Relaxed structures from a DFT study of the bcc W(110) / about 10 Å of melt-quenched W5Si3 / bcc W(110) junction

They can include metastable forms and reference structures, such as a clean host or a free molecule. Learned potentials proposed many of the starting structures, and made any amorphous part.

One of the parted halves (Si19W95, net moment 1 μB), relaxed in r2SCAN with the first 24 atoms held:
114
Lattice="8.9633 0 0 -4.4816 9.507 0 0 0 44" pbc="T T F"
W 2.241 0 6.5
W 6.722 0 6.5
W 0 1.584 6.5
W 4.482 1.584 6.5
W 2.241 3.169 6.5
W 6.722 3.169 6.5
W 0 4.753 6.5
W 4.482 4.753 6.5
W -2.241 6.338 6.5
W 2.241 6.338 6.5
W 0 7.922 6.5
W 4.482 7.922 6.5
W 0 0 8.741
W 4.482 0 8.741
W 2.241 1.584 8.741
W 6.722 1.584 8.741
W 0 3.169 8.741
W 4.482 3.169 8.741
W -2.241 4.753 8.741
W 2.241 4.753 8.741
W 0 6.338 8.741
W 4.482 6.338 8.741
W -2.241 7.922 8.741
W 2.241 7.922 8.741
W 2.239 0.001 10.987
W 0.001 1.58 10.986
W 4.486 1.579 10.983
W 2.242 3.173 10.986
W 6.723 3.163 10.982
W 0.003 4.752 10.984
W 4.476 4.758 10.986
W -2.242 6.342 10.977
W 2.237 6.34 11
W 0.005 7.918 10.986
W 4.472 7.923 10.991
W 2.243 9.497 10.997
W 8.948 0.013 13.242
W 2.248 1.586 13.207
W 6.728 1.564 13.222
W 0.014 3.16 13.213
W 4.475 3.179 13.196
W 6.712 4.761 13.174
W 0.003 6.343 13.214
W 4.461 6.349 13.222
W -2.254 7.933 13.191
W 0.014 9.497 13.218
W 2.246 4.762 13.253
W 2.234 7.93 13.278
W 6.667 3.17 15.346
W 4.478 1.552 15.382
W -0.028 4.744 15.409
W -2.266 6.379 15.39
W 4.43 7.962 15.425
W -2.212 9.453 15.441
W 0.052 1.585 15.47
W 2.313 3.16 15.471
W 4.514 4.78 15.5
W 0.013 7.887 15.451
W 2.235 6.264 15.641
W 6.714 0.024 15.734
Si -1.942 4.912 17.314
Si 4.997 6.724 17.472
Si 0.168 9.46 17.479
W 2.396 1.421 17.593
W 7.766 2.514 17.617
Si 0.264 6.439 17.61
W 1.025 4.011 17.725
W -4.367 9.442 17.715
W 5.028 2.621 17.776
W -1.811 7.86 17.916
W 3.549 4.803 18.038
W 2.561 7.308 18.287
W 6.677 0.311 19.105
Si 2.764 2.907 19.498
Si 5.662 4.668 19.462
W 0.289 2.25 19.634
W -0.869 5.019 19.612
W 4.213 0.909 19.875
W 0.07 7.792 19.914
Si 4.181 8.324 19.976
W -2.653 9.415 20.053
W 6.622 2.588 20.411
Si 3.94 6.017 20.357
W 1.63 4.915 20.499
W -2.549 6.927 20.797
W 2.171 7.546 21.405
W 8.212 0.789 21.533
W 4.24 3.451 21.573
W 1.954 1.987 21.732
Si -0.135 3.474 21.938
W 5.626 0.446 22.103
W 6.575 4.684 22.121
W -0.144 6.089 22.342
Si -3.583 8.746 22.431
W -1.121 8.978 22.544
W 4.338 6.385 22.851
W 2.247 4.664 23.094
W 6.84 2.409 23.405
Si -2.339 6.95 23.406
Si 1.221 7.623 23.768
W 3.296 8.884 23.83
W 3.634 2.149 23.922
W 0.709 1.431 23.974
Si 4.776 4.262 23.993
W 5.194 0.308 24.852
W -1.958 4.984 24.868
Si 2.984 6.58 25.008
Si 2.549 0.137 25.103
W 0.761 5.46 25.126
W -0.796 7.5 25.151
Si -0.438 3.162 25.42
Si 1.987 3.312 25.354
Si 7.573 1.034 25.664
Si 5.668 2.799 25.707

One of the parted halves (Si2W60), relaxed in r2SCAN with the first 24 atoms held:
62
Lattice="8.9633 0 0 -4.4816 9.507 0 0 0 44" pbc="T T F"
W 3.31 1.252 34.287
W 7.792 1.252 34.287
W 1.069 2.837 34.287
W 5.551 2.837 34.287
W -1.172 4.421 34.287
W 3.31 4.421 34.287
W 1.069 6.006 34.287
W 5.551 6.006 34.287
W -1.172 7.59 34.287
W 3.31 7.59 34.287
W -3.413 9.175 34.287
W 1.069 9.175 34.287
W 1.069 1.252 36.528
W 5.551 1.252 36.528
W -1.172 2.837 36.528
W 3.31 2.837 36.528
W 1.069 4.421 36.528
W 5.551 4.421 36.528
W -1.172 6.006 36.528
W 3.31 6.006 36.528
W -3.413 7.59 36.528
W 1.069 7.59 36.528
W -1.172 9.175 36.528
W 3.31 9.175 36.528
Si 5.548 5.907 25.807
Si -3.408 9.273 25.806
W 1.07 1.341 27.65
W -1.194 5.995 27.567
W 3.333 5.995 27.567
W -3.411 7.59 27.595
W 1.069 7.59 27.622
W -1.194 9.186 27.568
W 3.334 9.185 27.566
W 5.55 1.239 27.651
W -1.171 2.837 27.665
W 3.311 2.837 27.658
W 5.551 4.332 27.65
W 1.072 4.434 27.65
W 3.31 1.252 29.799
W 7.793 1.253 29.799
W 5.55 2.817 29.829
W 1.071 2.857 29.829
W -1.172 4.421 29.799
W 3.311 4.422 29.799
W 1.07 6.014 29.777
W 5.551 6.001 29.817
W -1.177 7.59 29.778
W 3.316 7.591 29.778
W -3.412 9.18 29.817
W 1.069 9.166 29.777
W 1.07 1.249 32.043
W 5.551 1.248 32.046
W -1.172 2.837 32.047
W 3.31 2.837 32.048
W 1.069 4.425 32.046
W 5.551 4.424 32.043
W -1.166 6.01 32.038
W 3.304 6.01 32.038
W -3.412 7.59 32.041
W 1.069 7.59 32.041
W -1.165 9.171 32.038
W 3.304 9.171 32.038
